Relaxed structures: Ge/GaP0.6875Sb0.3125 on GaAs(110)

Each layer is strained to the substrate's lattice, and an alloy is one quasirandom cell.

A superlattice of the two layers (Ga32Ge64P22Sb10), relaxed in r2SCAN:
128
Lattice="7.9917 0 0 0 11.302 0 0 0 31.9511" pbc="T T T"
Ge 3.997 0.063 0.907
Ge 2.012 4.268 0.989
Ge 5.979 4.271 0.982
Ge 0.001 5.677 0.981
Ge 1.986 9.92 0.998
Ge 6.004 9.918 1.019
Ge 7.988 0.007 1.141
Ge 3.995 5.636 1.207
Ge 3.997 1.484 2.946
Ge 1.989 2.892 3.005
Ge 6.003 2.895 3.003
Ge 7.99 7.169 2.96
Ge 2.008 8.583 3.043
Ge 0 1.488 3.068
Ge 3.995 7.169 3.085
Ge 5.981 8.582 3.052
Ge 3.995 0.084 4.982
Ge 1.998 4.313 5.006
Ge 5.991 4.314 5.01
Ge 0 5.734 4.969
Ge 3.993 5.728 5.048
Ge 1.996 9.972 5.049
Ge 5.993 9.973 5.046
Ge 7.99 0.078 5.057
Ge 0 1.502 7.038
Ge 3.993 1.503 6.994
Ge 1.994 2.916 7.02
Ge 5.995 2.916 7.028
Ge 0 7.136 6.993
Ge 3.993 7.136 7.04
Ge 5.99 8.548 7.023
Ge 1.999 8.554 7.042
Ge 3.996 0.086 9.005
Ge 7.989 0.082 9.025
Ge 1.997 4.315 9.033
Ge 5.992 4.319 9.042
Ge 0 5.733 9.009
Ge 3.993 5.729 9.032
Ge 1.996 9.97 9.041
Ge 5.993 9.973 9
Ge 4 1.484 11.025
Ge 7.986 1.486 11.023
Ge 1.996 2.888 11.029
Ge 4 7.147 11.015
Ge 7.986 7.147 11.013
Ge 1.999 8.558 11.046
Ge 5.991 8.568 10.989
Ge 5.994 2.907 11.054
Ge 0 0.093 13.025
Ge 3.997 0.094 13.05
Ge 1.999 4.322 13.012
Ge 0.012 5.734 13.019
Ge 3.984 5.732 13.001
Ge 1.998 9.98 13.047
Ge 5.995 9.973 12.98
Ge 5.994 4.318 13.072
Ge 5.995 8.423 14.854
Ge 1.997 2.901 15.011
Ge 3.978 7.063 15.032
Ge 2.001 8.536 15.034
Ge 0.032 1.451 15.055
Ge 3.966 1.452 15.104
Ge 5.997 2.847 15.067
Ge 0.021 7.062 15.07
Ga 3.996 5.531 16.935
Ga 0.148 0.017 17.01
P 2.001 4.192 17
P 5.993 4.189 17.016
Ga 0.002 5.543 17.011
P 2.004 9.815 17.04
Sb 5.999 9.836 17.018
Ga 3.861 0.028 17.098
Ga 2.008 8.226 18.836
P 0.024 1.478 18.871
Ga 5.995 2.781 18.947
P 3.969 6.839 18.887
Ga 5.979 8.092 18.923
P 3.975 1.456 19.015
Ga 1.998 2.804 18.959
P 0.023 6.851 18.996
Ga 7.99 0.087 20.723
Ga 3.978 5.46 20.792
P 2.003 4.162 20.917
P 5.992 4.166 20.924
Sb 2.001 9.823 20.893
Sb 5.982 9.815 20.867
Ga 3.987 0.175 21.008
Ga 0.029 5.527 20.983
Sb 0.01 1.404 22.946
Ga 2.104 2.909 22.943
Sb 3.984 6.92 22.942
Ga 6.17 8.291 22.937
P 3.967 1.463 23.005
Ga 5.872 2.883 22.965
P 0.046 6.88 22.99
Ga 1.862 8.42 23.072
Ga 3.873 0.035 24.956
P 2.001 4.166 24.964
P 5.991 4.17 24.958
Ga 0.003 5.507 24.956
P 2 9.812 24.99
Sb 5.99 9.802 25.006
Ga 3.995 5.44 25.059
Ga 0.131 11.245 25.1
Ga 2.015 8.254 26.809
P 3.972 1.447 26.905
P 0.025 1.469 26.887
Ga 1.993 2.801 26.914
Ga 5.999 2.766 26.871
P 0.023 6.872 26.915
P 3.963 6.86 26.913
Ga 5.969 8.113 26.955
Ga 7.987 0.066 28.735
P 5.987 4.157 28.83
Ga 3.982 5.455 28.8
Ga 3.993 0.145 28.903
P 2 4.155 28.875
Ga 0.01 5.521 28.908
Sb 2 9.808 28.878
Sb 5.987 9.796 28.922
P 3.999 1.458 30.886
Sb 7.986 1.459 30.92
Ga 2.134 2.922 30.909
Ga 5.855 2.939 30.888
P 0 6.925 30.912
Sb 4.002 6.973 30.938
Ga 1.839 8.405 31.057
Ga 6.16 8.406 31.095
